Relaxed surfaces of Mo3C (P4/nmm)

Miller indices refer to the conventional cell with roughly a = 3.1 Å, c = 11.0 Å. A slab's termination, or an adsorbate's site, needn't be the most stable one. Unless it was free, the lattice is the bulk crystal's, which may come from another functional.

A (001) slab (2 C and 6 Mo atoms), relaxed in PBEsol:
8
Lattice="3.0723 0 0 0 3.0723 0 0 0 23.4438" pbc="T T F"
C 0.768 0.768 7.273
Mo 2.304 2.304 7.583
Mo 0.768 0.768 9.381
Mo 2.304 2.304 10.931
Mo 0.768 0.768 12.513
Mo 2.304 2.304 14.063
Mo 0.768 0.768 15.861
C 2.304 2.304 16.171

A (110) slab (10 C and 30 Mo atoms), relaxed in PBEsol:
40
Lattice="4.3449 0 0 0 10.8222 0 0 0 23.2699" pbc="T T F"
C 0 1.071 7.18
C 2.172 9.751 7.18
Mo 2.172 4.643 7.262
Mo 0 6.18 7.262
Mo 0 3.11 7.402
Mo 2.172 7.712 7.402
Mo 2.172 0.955 7.488
Mo 0 9.867 7.488
Mo 0 4.631 9.419
Mo 2.172 6.191 9.419
C 2.172 0.956 9.481
Mo 0 1.229 9.498
Mo 2.172 3.094 9.466
Mo 0 7.728 9.466
Mo 2.172 9.594 9.498
C 0 9.866 9.481
C 0 0.989 11.635
Mo 2.172 1.173 11.635
Mo 0 3.091 11.635
Mo 2.172 4.601 11.635
Mo 0 6.222 11.635
Mo 2.172 7.731 11.635
Mo 0 9.649 11.635
C 2.172 9.833 11.635
C 2.172 0.956 13.789
Mo 0 1.229 13.772
Mo 2.172 3.094 13.804
Mo 0 7.728 13.804
Mo 2.172 9.594 13.772
C 0 9.866 13.789
Mo 0 4.631 13.851
Mo 2.172 6.191 13.851
Mo 2.172 0.955 15.782
Mo 0 9.867 15.782
Mo 0 3.11 15.868
Mo 2.172 7.712 15.868
Mo 2.172 4.643 16.007
Mo 0 6.18 16.007
C 0 1.071 16.09
C 2.172 9.751 16.09
